Relaxed crystal structures

InPO4·H2O (P-1), relaxed in PBE:
{"group": "P-1", "cell": {"a": 5.546, "b": 5.575, "c": 6.673, "alpha": 96.91, "beta": 94.38, "gamma": 107.1}, "sites": [["In", "2i", 0.1444, 0.232, 0.2193], ["H", "2i", 0.4124, 0.8542, 0.2466], ["H", "2i", 0.4123, 0.8657, 0.7832], ["P", "2i", 0.2324, 0.3766, 0.743], ["O", "2i", 0.0952, 0.2713, 0.5295], ["O", "2i", 0.1319, 0.1623, 0.8806], ["O", "2i", 0.1714, 0.6206, 0.833], ["O", "2i", 0.4259, 0.0377, 0.2634], ["O", "2i", 0.4742, 0.567, 0.2439]]}

MgH2P2O5 (P-4), relaxed in PBE:
{"group": "P-4", "cell": {"a": 6.745, "c": 9.39}, "sites": [["Mg", "1a", 0, 0, 0], ["Mg", "1b", 0, 0, 0.5], ["P", "4h", 0.3147, 0.8737, 0.252], ["O", "4h", 0.1737, 0.8472, 0.3751], ["O", "4h", 0.2376, -0.0323, 0.1169], ["O", "2g", 0, 0.5, 0.6858], ["H", "4h", 0.4021, 0.6895, 0.2201]]}

MgH2P2O5 (Ama2), relaxed in PBE:
{"group": "Ama2", "cell": {"a": 9.691, "b": 10.608, "c": 10.518}, "sites": [["Mg", "4a", 0, 0, 0], ["P", "4b", 0.25, 0.1216, 0.1814], ["P", "4b", 0.25, 0.8199, 0.8793], ["O", "4b", 0.25, 0.2647, 0.2357], ["O", "8c", 0.1167, 0.1015, 0.1107], ["O", "8c", 0.1167, 0.8902, 0.8989], ["H", "4b", 0.25, 0.0483, 0.2935], ["H", "4b", 0.25, 0.7096, 0.9546]]}

MgH2P2O5 (Fdd2), relaxed in PBE:
{"group": "Fdd2", "cell": {"a": 8.471, "b": 13.058, "c": 18.029}, "sites": [["Mg", "8a", 0, 0, 0], ["P", "16b", 0.1717, 0.0293, 0.1564], ["O", "8a", 0, 0, 0.1916], ["O", "16b", 0.169, 0.0205, 0.0729], ["O", "16b", 0.2215, 0.1302, 0.1891], ["H", "16b", 0.2664, 0.951, 0.1864]]}

MgH2P2O5 (I41), relaxed in PBE:
{"group": "I4_1", "cell": {"a": 8.192, "c": 19.033}, "sites": [["Mg", "4a", 0, 0, 0], ["P", "8b", 0.9404, 0.1719, 0.1473], ["O", "4a", 0, 0, 0.1824], ["O", "8b", 0.9798, 0.1756, 0.0698], ["O", "8b", 0.0086, 0.3065, 0.1923], ["H", "8b", 0.7701, 0.1629, 0.1571]]}

MgH2P2O5 (C2), relaxed in PBE:
{"group": "C2", "cell": {"a": 8.172, "b": 18.749, "c": 6.795, "beta": 105.83}, "sites": [["Mg", "2a", 0, 0, 0], ["Mg", "2a", 0, 0.7493, 0], ["P", "4c", 0.1347, 0.1503, 0.8879], ["P", "4c", 0.1057, 0.8758, 0.3483], ["O", "2a", 0, 0.1848, 0], ["O", "2b", 0, 0.9067, 0.5], ["O", "4c", 0.1441, 0.0704, 0.9143], ["O", "4c", 0.2966, 0.1922, 0.9578], ["O", "4c", 0.0227, 0.8089, 0.243], ["O", "4c", 0.128, 0.9381, 0.2176], ["H", "4c", 0.0552, 0.1671, 0.6817], ["H", "4c", 0.2644, 0.859, 0.4843]]}
